Relaxed structures from a DFT study of an O vacancy near the interface of amorphous ZrO2 on amorphous Al2O3

They can include metastable forms and reference structures, such as a clean host or a free molecule. Learned potentials proposed many of the starting structures, and made any amorphous part.

A periodic cell (Al52O157Zr40), relaxed in HSE06:
249
Lattice="11 0 0 0 11 0 0 0 23.5601" pbc="T T T"
Al 3.249 7.138 0.105
O 0.694 4.51 0.169
Zr 10.996 6.55 0.173
Zr 4.62 2.228 0.438
O 7.112 7.293 0.429
Zr 1.079 9.464 0.402
O 9.604 3.071 0.544
O 2.273 0.145 0.592
O 3.715 5.415 0.564
Zr 8.12 1.772 0.813
O 10.078 8.277 1.071
Zr 8.03 8.927 1.075
Zr 4.467 9.969 1.063
O 1.638 7.553 1.277
O 4.356 7.753 1.443
O 8.58 10.931 1.405
O 7.388 5.022 1.574
O 0.863 1.954 1.693
O 6.295 9.812 1.764
Zr 5.304 5.756 1.909
O 4.319 1.048 1.998
O 4.976 3.648 2.015
O 10.191 5.843 2.112
Zr 0.001 3.817 2.182
O 0.728 9.819 2.393
O 6.93 1.599 2.54
O 3.293 9.841 2.703
Zr 2.075 0.584 2.774
O 1.581 4.327 3.145
Zr 10.615 8.072 3.075
O 8.482 8.945 3.124
Zr 2.958 7.908 3.269
Zr 8.269 5.344 3.371
O 3.912 6.112 3.394
O 6.644 6.7 3.376
Zr 7.408 10.796 3.47
Zr 5.189 2.357 3.597
O 9.474 3.607 3.565
O 1.22 7.109 3.933
O 3.303 1.567 4.128
O 9.082 0.737 4.164
O 6.946 3.924 4.209
O 9.373 6.947 4.387
O 0.992 0.727 4.481
O 6.055 9.56 4.466
O 4.432 3.874 4.731
Zr 2.696 4.945 4.652
Zr 7.458 7.95 4.867
Zr 8.354 2.499 5.001
O 10.864 8.964 4.981
O 6.531 1.398 5.051
O 3.467 8.384 5.147
Zr 10.392 10.845 5.517
O 8.449 9.706 5.636
O 1.841 3.372 5.694
O 7.505 5.991 5.725
Zr 2.349 1.382 5.982
Zr 5.854 4.727 6.018
Zr 10.934 7.146 6.057
O 1.633 5.914 6.164
Zr 4.79 9.446 6.157
O 4.168 0.412 6.311
O 10.003 1.918 6.275
O 10.238 5.178 6.308
O 4.179 5.879 6.476
O 7.747 3.486 6.674
O 6.521 8.331 6.655
O 1.292 10.86 6.782
O 4.916 3.237 7.233
Zr 0.766 4.126 7.242
O 1.124 8.085 7.444
Zr 8.522 5.259 7.515
Zr 5.725 1.39 7.558
O 9.409 7.312 7.632
Zr 7.819 9.721 7.566
O 9.922 10.463 7.574
O 7.768 0.822 7.692
Zr 2.9 6.895 7.683
O 1.576 2.311 7.946
O 6.457 5.255 8.003
O 3.783 8.724 7.972
O 5.825 10.335 7.951
Zr 9.57 1.606 8.262
O 10.039 3.722 8.416
Zr 0.744 9.875 8.45
O 1.588 5.445 8.549
O 3.985 0.981 8.895
Zr 5.138 4.196 9.075
O 6.154 2.385 9.307
O 10.996 0.714 9.534
O 8.647 5.587 9.54
O 4.125 6.039 9.464
O 8.389 9.265 9.467
Zr 4.317 10.034 9.562
Zr 2.274 1.779 9.802
O 3.247 3.626 9.793
O 2.196 10.413 9.816
Zr 9.489 7.447 9.892
O 0.081 8.701 10.03
O 8.98 2.19 10.123
O 5.78 8.519 10.182
O 2.32 7.402 10.292
Zr 2.176 5.336 10.492
Zr 9.647 4.071 10.605
O 0.86 3.743 10.652
O 5.827 10.961 10.704
O 5.614 4.023 11.119
O 10.668 6.077 11.087
Zr 4.487 7.283 11.097
Zr 5.64 1.882 11.248
Zr 7.302 9.632 11.162
Zr 10.189 0.885 11.48
O 3.722 1.576 11.498
O 3.668 9.12 11.466
O 8.48 7.855 11.564
Zr 1.56 8.955 11.554
O 1.303 1.46 11.757
O 8.213 0.375 11.921
O 8.278 4.469 12.108
O 3.268 5.928 12.214
O 6.201 6.584 12.169
O 10.201 2.769 12.256
Al 6.57 4.862 12.26
O 10.944 10.115 12.278
Al 0.902 3.202 12.379
Al 10.812 6.291 12.857
Al 2.734 1.238 12.953
O 1.159 7.474 13.018
O 6.414 2.047 13.076
Al 7.598 7.345 13.086
O 7.02 9.094 13.119
O 0.719 4.808 13.232
O 2.087 10.47 13.393
Al 8.084 1.345 13.538
O 2.205 2.9 13.572
O 9.148 6.322 13.666
O 9.839 0.776 13.828
Al 2.763 6.593 13.825
O 4.174 0.653 13.954
O 6.697 4.731 14.014
Al 8.461 4.574 14.107
Al 0.303 10.666 14.05
O 3.552 8.203 14.152
O 8.665 2.842 14.446
Al 3.511 9.993 14.416
O 4.418 5.941 14.643
O 7.108 0.4 14.728
Al 5.594 1.424 14.682
Al 6.932 9.64 14.79
Al 1.546 4.063 14.881
O 6.813 7.373 14.889
O 0.862 1.154 15.104
Al 10.231 2.12 15.089
Al 4.938 7.579 15.178
Al 5.467 4.725 15.25
O 1.993 5.807 15.291
O 5.205 3.003 15.441
O 5.238 9.508 15.369
O 10.804 9.642 15.401
O 10.838 3.831 15.501
O 8.254 9.161 15.844
O 8.439 5.24 15.969
O 2.993 10.596 16.04
Al 8.221 7.311 16.102
Al 2.195 1.235 16.248
O 2.37 3.102 16.2
O 9.997 7.091 16.396
O 9.606 1.215 16.486
Al 9.319 10.42 16.53
Al 10.237 5.195 16.616
O 5.28 0.908 16.678
Al 0.066 8.475 16.712
O 4.411 7.463 16.854
Al 4.554 10.333 16.908
O 5.865 4.896 17.048
Al 2.21 6.263 17.047
Al 5.477 2.571 17.169
O 1.641 7.96 17.379
O 7.229 2.846 17.464
Al 7.652 4.639 17.487
O 0.685 5.515 17.568
Al 8.47 1.649 17.726
O 7.357 7.21 17.689
O 10.323 9.718 17.82
O 7.973 10.975 17.81
O 2.535 1.427 17.946
Al 2.557 3.317 17.971
Al 5.639 7.73 18.038
O 9.556 4.351 18.1
O 3.189 5.168 18.058
O 5.544 9.523 18.182
O 4.412 3.134 18.515
Al 4.894 5.008 18.614
Al 2.147 8.89 18.886
Al 6.979 10.204 18.991
O 1.169 3.523 19.113
Al 0.132 5.018 19.229
O 7.574 5.086 19.226
O 9.04 2.057 19.305
O 5.318 6.625 19.353
Al 10.658 10.377 19.435
Al 2.575 0.408 19.461
Al 7.975 6.904 19.47
O 9.699 6.779 19.687
O 0.745 0.691 19.768
Al 8.781 3.824 19.77
O 7.608 8.774 19.754
O 0.592 8.966 19.867
O 1.083 6.189 20.206
O 2.985 7.946 20.157
O 6.652 0.432 20.276
Al 0.963 2.337 20.415
O 5.269 4.438 20.411
O 2.714 1.973 20.451
O 9.364 10.777 20.548
Al 3.919 3.206 20.605
Al 10.976 7.516 20.602
Al 8.216 1.291 20.718
O 10.249 4.152 20.732
O 3.734 10.607 20.737
Al 2.649 6.322 21.012
O 7.791 3.052 21.059
Al 5.658 6.064 21.171
O 7.24 6.888 21.201
O 2.937 4.52 21.365
Al 3.919 8.857 21.392
Al 5.233 0.264 21.453
Al 7.203 8.618 21.482
O 5.022 2.226 21.608
O 5.628 9.34 21.702
Al 6.338 3.445 21.863
O 4.273 6.949 21.923
O 0.44 2.412 22.138
O 0.006 8.015 22.317
Al 9.482 10.623 22.303
O 8.437 1.02 22.481
Al 10.313 3.833 22.579
O 6.302 5.051 22.595
O 8.366 9.297 22.606
O 1.919 6.347 22.68
O 9.375 5.466 22.944
Al 2.458 4.55 23.13
O 3.086 8.924 23.065
O 0.019 10.922 23.062
O 5.044 0.334 23.227
Al 1.255 1.544 23.522
O 6.553 2.679 23.509
O 2.754 2.779 23.46
Al 7.692 5.718 23.482

A periodic cell (Al104O315Zr80, charge +2), relaxed in HSE06:
499
Lattice="11 11 0 -11 11 0 0 0 23.5601" pbc="T T T"
Al 3.248 18.143 0.092
O 0.687 4.497 0.197
Al 3.205 7.151 0.163
O 0.686 15.513 0.157
Zr 0.008 17.565 0.183
Zr -0.008 6.521 0.316
O 7.103 7.322 0.439
Zr 1.058 9.485 0.408
Zr -6.396 13.235 0.413
Zr 4.582 13.218 0.414
Zr 1.089 20.474 0.397
O -1.42 3.082 0.527
O -3.868 7.268 0.509
O 3.711 16.411 0.536
O 3.695 5.425 0.567
O 2.274 11.145 0.608
O -8.72 11.152 0.593
O -1.43 14.104 0.555
Zr -2.889 12.78 0.808
Zr 8.087 12.791 0.787
O -2.179 10.895 0.923
Zr -2.987 8.951 1.045
O -0.962 8.25 1.143
Zr 8.043 8.954 1.06
Zr -6.501 9.983 1.071
Zr 4.449 9.979 1.093
O -0.909 19.298 1.066
O 1.655 7.567 1.294
O 1.661 18.558 1.254
O -6.622 7.768 1.42
O 8.585 10.954 1.363
O 4.344 7.766 1.467
O -3.616 4.976 1.599
O -3.626 16.045 1.602
O 0.842 1.93 1.689
O 6.293 9.84 1.747
O 0.844 12.966 1.677
O -4.641 9.917 1.778
Zr -5.696 5.754 1.887
Zr 5.295 5.78 1.931
O 4.313 12.045 1.989
O -6.651 12.052 1.984
O -6.027 14.646 2.006
O 4.954 14.644 1.992
O -0.855 5.759 2.122
O -0.784 16.871 2.119
Zr -0.017 3.764 2.21
Zr 0.008 14.836 2.183
O 0.687 9.874 2.39
O 0.76 20.806 2.395
O 6.92 12.604 2.514
O -4.001 12.521 2.56
O 3.264 9.847 2.736
O -7.673 9.85 2.704
Zr -8.923 11.572 2.771
Zr 2.071 11.614 2.775
O 1.564 4.338 3.138
Zr -0.445 8.214 3.135
O -2.535 9.049 3.124
O 8.466 8.954 3.11
O 1.591 15.322 3.137
Zr -0.38 19.062 3.076
Zr 2.934 7.919 3.314
Zr 2.964 18.917 3.267
Zr -2.73 5.326 3.385
O 3.875 6.114 3.395
O -4.356 6.693 3.382
O 6.606 6.697 3.391
Zr -2.739 16.355 3.401
O 3.913 17.12 3.371
Zr 7.389 10.809 3.46
O -1.534 3.58 3.597
Zr -5.803 13.347 3.56
Zr 5.192 13.372 3.58
O -1.515 14.637 3.58
Zr -3.666 10.764 3.668
O 1.149 7.208 3.944
O 1.233 18.098 3.905
O -1.916 11.759 4.148
O -7.687 12.557 4.117
O 3.312 12.574 4.126
O 9.075 11.712 4.164
O -4.057 14.895 4.191
O 6.932 14.901 4.216
O -1.657 6.986 4.382
O -1.63 17.958 4.383
O -5.026 9.49 4.482
O 6.049 9.558 4.463
O -10.008 11.713 4.476
O 0.992 11.756 4.486
Zr 2.712 4.897 4.648
Zr 2.695 15.963 4.647
O -6.554 14.848 4.708
O 4.424 14.881 4.72
Zr -3.569 7.912 4.88
Zr 7.452 7.96 4.866
O -0.207 9.018 5.045
O 6.536 12.369 5.018
Zr -2.63 13.512 4.987
Zr 8.348 13.475 5.014
O -0.123 19.951 4.979
O -4.476 12.363 5.076
O -7.571 8.363 5.168
O 3.456 8.354 5.199
Zr 10.39 10.828 5.522
Zr -0.612 10.912 5.529
O -2.661 9.795 5.598
O 1.831 3.349 5.681
O -3.492 5.965 5.712
O 8.463 9.675 5.653
O 1.841 14.381 5.684
O -3.474 16.969 5.681
Zr -0.066 7.145 6.043
Zr -8.657 12.362 5.974
Zr 2.369 12.399 5.987
Zr -5.13 15.714 5.988
Zr 5.845 15.71 6.015
O 1.634 5.909 6.114
Zr -0.084 18.147 6.073
Zr -6.247 9.408 6.198
Zr 4.798 9.451 6.166
O 1.615 16.916 6.16
O -0.997 1.898 6.274
O -0.763 5.186 6.303
O -6.844 11.384 6.312
O 4.178 11.414 6.317
O -1.001 12.944 6.286
O -0.774 16.171 6.307
O 4.179 5.846 6.441
O 4.167 16.871 6.462
O -3.252 3.471 6.684
O -4.48 8.301 6.67
O 6.52 8.318 6.654
O -3.258 14.48 6.663
O -9.709 10.843 6.784
O 1.293 10.887 6.785
Zr 0.767 4.124 7.227
O -6.075 14.236 7.204
O 4.922 14.224 7.23
Zr 0.757 15.116 7.231
O 1.129 8.086 7.417
Zr -2.479 5.252 7.513
Zr -5.275 12.385 7.515
Zr -2.477 16.25 7.522
O 1.114 19.077 7.455
Zr 2.916 6.902 7.618
O -1.608 7.329 7.615
Zr -3.192 9.712 7.569
Zr 7.827 9.702 7.579
O -1.088 10.467 7.565
O 9.925 10.45 7.583
Zr 5.733 12.38 7.575
O -1.597 18.298 7.641
O -3.241 11.816 7.697
O 7.773 11.807 7.69
Zr 2.883 17.879 7.675
O 1.577 2.301 7.926
O -5.176 10.324 7.949
O 1.6 13.321 7.944
O -4.545 5.255 7.995
O -7.224 8.707 7.994
O 3.789 8.722 7.969
O 5.831 10.321 7.954
O -4.537 16.281 7.962
Zr -1.426 1.596 8.263
Zr -1.454 12.607 8.277
O -0.951 3.717 8.406
Zr 0.746 9.871 8.43
O -0.966 14.714 8.431
O 1.594 5.468 8.505
O 1.575 16.433 8.542
Zr 0.747 20.869 8.462
O -6.983 11.985 8.901
O 3.996 11.974 8.904
Zr -5.86 15.229 9.036
Zr 5.149 15.19 9.074
O -4.82 13.413 9.252
O 6.163 13.379 9.313
O 4.132 6.063 9.437
O 4.124 17.032 9.444
O 0.005 0.707 9.532
O -2.344 5.587 9.531
O 8.396 9.247 9.48
O -2.606 9.272 9.474
O 0.003 11.72 9.525
Zr -6.67 10.031 9.568
Zr 4.327 10.023 9.563
O -2.359 16.573 9.553
O 3.257 3.638 9.721
O -8.789 10.411 9.816
O 2.198 10.408 9.806
Zr -8.717 12.787 9.78
Zr 2.29 12.778 9.8
O 3.255 14.625 9.78
Zr -1.51 7.451 9.887
Zr -1.51 18.431 9.912
O 0.084 8.704 10.015
O 0.085 19.69 10.049
O -2.009 2.187 10.121
O -2.038 13.176 10.134
O -5.21 8.518 10.179
O 5.796 8.501 10.191
O 2.333 7.404 10.319
O 2.316 18.388 10.292
Zr 2.196 5.339 10.444
Zr 2.183 16.32 10.476
O 0.887 3.744 10.635
Zr -1.334 4.069 10.595
Zr -1.363 15.056 10.623
O -5.148 10.961 10.706
O 5.836 10.956 10.71
O 0.871 14.733 10.684
O -0.326 6.077 11.074
Zr -6.497 7.269 11.07
Zr 4.497 7.28 11.105
Zr -5.351 12.897 11.136
O -5.378 15.041 11.075
O 5.634 15.027 11.113
O -0.343 17.048 11.114
Zr -3.679 9.625 11.18
Zr 7.309 9.625 11.178
Zr 5.656 12.879 11.258
O -7.269 12.642 11.449
Zr -0.791 0.878 11.482
Zr 1.579 8.962 11.537
O -7.323 9.104 11.462
O 3.692 9.132 11.453
Zr -0.768 11.849 11.469
O 3.73 12.614 11.5
O -2.513 7.859 11.57
O -2.518 18.841 11.58
Zr 1.575 19.933 11.56
O 1.326 1.462 11.735
O 1.323 12.449 11.775
O 8.235 11.361 11.925
O -2.722 11.33 11.95
O -2.688 4.482 12.101
O -2.731 15.466 12.149
O -0.773 2.767 12.241
Al -4.399 4.87 12.243
O 3.29 5.861 12.176
O 6.195 6.548 12.211
O -4.785 6.59 12.158
O 3.273 16.907 12.19
O -0.037 10.097 12.293
O -0.802 13.736 12.253
Al -4.456 15.821 12.291
O -0.004 21.12 12.293
Al 0.929 3.197 12.361
Al 0.903 14.172 12.404
Al -0.173 6.297 12.839
Al -8.233 12.241 12.904
O -4.465 13.111 12.943
Al -0.19 17.253 12.879
O 1.19 7.463 12.998
Al 2.77 12.197 12.955
O 1.166 18.429 13.034
Al -3.398 7.355 13.095
O -3.975 9.106 13.147
O 7.01 9.076 13.131
O 6.445 13.06 13.077
Al -3.405 18.331 13.092
O 0.728 4.803 13.222
O 2.13 10.433 13.349
O 0.703 15.76 13.291
O -8.867 10.532 13.436
Al -2.82 12.347 13.522
Al 8.106 12.343 13.537
O 2.228 2.891 13.57
O -1.83 6.34 13.671
O 2.193 13.836 13.65
O -1.854 17.306 13.7
Al 2.772 6.559 13.753
O -6.698 11.652 13.783
O 9.866 11.783 13.826
Al 2.78 17.585 13.787
O 4.244 11.602 13.89
O -1.092 11.768 13.86
O -4.271 4.737 13.998
O 3.66 8.118 14.031
Al -2.509 4.582 14.096
Al 0.358 10.639 14.069
Al -10.653 10.7 14.063
Al -2.564 15.543 14.114
O -4.354 15.586 14.056
O -7.503 8.235 14.168
Al 3.611 9.921 14.322
O -2.312 2.851 14.434
Al -7.395 10.06 14.427
Al -5.32 12.515 14.392
O -2.277 13.826 14.475
O 4.46 16.986 14.558
O 4.405 5.811 14.669
O 7.133 11.399 14.724
O -3.916 11.457 14.717
Al 5.603 12.435 14.679
Al 1.536 4.105 14.844
Al 6.918 9.647 14.797
Al -4.099 9.68 14.818
O 6.819 7.295 14.877
O -4.194 7.363 14.894
Al 1.558 14.997 14.903
O 0.849 1.211 15.14
Al -0.766 2.137 15.096
Al 4.962 7.484 15.14
Al -6.073 7.627 15.119
Al -0.716 13.075 15.137
O 1.977 5.864 15.235
O 0.906 12.078 15.212
Al 5.473 15.75 15.196
Al -5.582 15.563 15.305
O 2.109 16.714 15.292
O 5.246 9.449 15.391
O -5.787 9.496 15.386
O -0.188 9.616 15.404
O 5.125 14.047 15.389
O -0.166 20.646 15.392
O -0.15 3.857 15.508
O -5.744 13.755 15.599
O -0.108 14.776 15.578
O 8.278 9.13 15.805
O -2.759 9.181 15.852
O 2.971 10.456 15.88
O -2.529 5.251 15.955
O -7.858 10.885 15.956
O -2.536 16.208 15.972
Al -2.779 7.319 16.081
Al -2.776 18.283 16.076
O 2.417 3.237 16.18
Al -8.798 12.391 16.231
O -1.004 7.112 16.431
Al 2.23 12.047 16.389
O -0.979 18.046 16.444
Al 9.299 10.427 16.505
O -1.361 12.195 16.523
O 9.591 12.217 16.482
O 2.274 13.909 16.498
Al -0.723 5.233 16.61
Al -1.675 10.403 16.58
O 5.281 11.961 16.56
Al -0.725 16.176 16.624
Al 0.08 8.483 16.703
Al 0.044 19.476 16.689
O -6.761 7.335 16.79
O 4.299 7.359 16.806
Al 2.377 6.297 16.936
Al 4.424 10.476 16.942
Al 2.543 17.422 16.924
O -5.143 15.879 17.04
O 5.832 15.916 17.009
Al 5.43 13.622 17.133
Al -6.703 10.37 17.239
Al -3.374 4.678 17.437
O 1.641 7.955 17.436
Al -5.484 13.395 17.381
O 7.222 13.883 17.367
O 1.606 18.912 17.359
O 0.77 5.564 17.537
O -3.732 13.844 17.549
Al -3.375 15.644 17.464
O 0.851 16.372 17.522
O -3.692 7.144 17.632
O -5.647 11.71 17.632
O -3.695 18.25 17.641
Al 8.416 12.658 17.682
O -2.978 10.967 17.837
O 7.921 10.978 17.76
Al -2.485 12.637 17.763
O -0.687 20.724 17.805
O -0.621 9.71 17.854
O -8.498 12.579 17.939
Al 1.978 14.975 17.867
Al 2.562 3.427 17.969
Al -5.435 7.592 17.957
Al 5.553 7.748 17.973
O 3.039 11.456 17.97
O -1.378 4.438 18.129
O 3.211 5.232 18.099
O -5.545 9.307 18.138
O -1.419 15.435 18.14
O 3.239 16.228 18.1
O 5.419 9.544 18.164
O -8.105 10.1 18.39
Al 4.931 5.033 18.635
O 4.552 14.11 18.609
O -6.592 14.199 18.583
Al 4.969 15.921 18.661
Al -4.23 10.276 18.834
Al 6.909 10.211 18.931
Al 2.073 19.682 18.902
O 1.19 3.591 19.145
Al 0.125 5.035 19.173
O -3.456 5.082 19.18
Al 1.639 7.931 19.174
O 0.956 14.551 19.208
O -3.453 16.129 19.185
O -2 2.097 19.258
O -5.704 6.572 19.33
O 5.326 6.676 19.332
O -1.849 13.056 19.324
Al -0.069 16.134 19.34
Al -3.114 6.957 19.428
Al -3.053 17.947 19.414
Al -0.348 21.428 19.402
Al -0.403 10.36 19.505
Al -8.37 11.54 19.456
O -3.445 8.854 19.631
Al 2.643 11.474 19.647
O -1.287 17.804 19.641
O -1.392 6.827 19.74
O 7.622 8.819 19.697
O 0.839 11.608 19.686
O -10.197 11.693 19.724
Al -2.221 3.869 19.76
Al -2.295 14.816 19.761
O 0.607 20.01 19.839
O 0.48 8.921 20.001
O 1.086 6.411 20.089
O 3.019 7.938 20.178
O 6.64 11.435 20.234
O 1.063 17.247 20.178
O 2.988 18.925 20.167
O -4.375 11.402 20.269
Al 0.966 2.36 20.409
O 2.664 13.038 20.399
Al 0.894 13.288 20.413
O -5.762 15.512 20.444
O 9.393 10.832 20.538
O -8.29 13.025 20.477
Al 3.956 14.207 20.484
O 5.308 15.457 20.493
Al -7.078 14.254 20.591
Al -0.041 18.573 20.619
O -0.739 4.239 20.722
O -7.322 10.642 20.75
O 3.706 10.553 20.702
O -1.594 10.814 20.682
Al -2.799 12.255 20.675
Al 8.197 12.32 20.688
Al -0.275 7.533 20.82
O -0.922 15.267 20.801
O -3.374 14.005 20.883
Al 2.649 17.306 21.007
Al 2.69 6.311 21.092
O -3.809 6.977 21.147
O 7.807 14.086 21.062
Al -5.337 6.096 21.213
Al 5.696 6.103 21.178
O -3.739 17.942 21.156
O 2.937 15.517 21.301
O 2.882 4.535 21.364
Al -3.82 8.726 21.351
Al 7.229 8.668 21.431
Al 3.943 8.829 21.427
Al -7.103 8.883 21.397
Al -5.789 11.276 21.438
Al 5.238 11.271 21.432
O 5.008 13.197 21.539
O 5.637 9.362 21.649
O -6.013 13.267 21.631
O -5.41 9.369 21.684
Al 6.319 14.471 21.837
O -6.739 6.96 21.931
O 4.287 6.956 21.937
Al -4.674 14.458 21.874
O 0.413 2.429 22.116
O 0.387 13.434 22.107
Al 9.483 10.667 22.302
O 0.02 19.054 22.313
O -2.616 12.181 22.427
O -0.019 8.017 22.46
O -2.681 9.281 22.549
O 8.397 12.031 22.454
Al -0.697 3.859 22.578
O -4.646 5.081 22.61
O 8.385 9.316 22.574
Al -1.627 10.732 22.552
Al -0.723 14.868 22.6
O -4.639 16.081 22.576
O 1.886 6.35 22.684
O 1.909 17.337 22.656
O -1.606 5.501 22.946
O 0.085 10.964 23.005
O -1.627 16.518 22.995
O -7.928 8.935 23.057
O 3.078 8.921 23.063
Al 2.453 15.541 23.089
O 0.029 21.956 23.054
Al 2.436 4.542 23.157
O -5.957 11.345 23.216
O 4.981 11.315 23.195
O 2.721 13.765 23.413
Al 1.227 1.534 23.511
O 2.727 2.778 23.461
Al -3.28 5.708 23.538
Al 1.211 12.526 23.506
O -4.456 13.718 23.524
O 6.5 13.674 23.472
Al -3.303 16.744 23.53
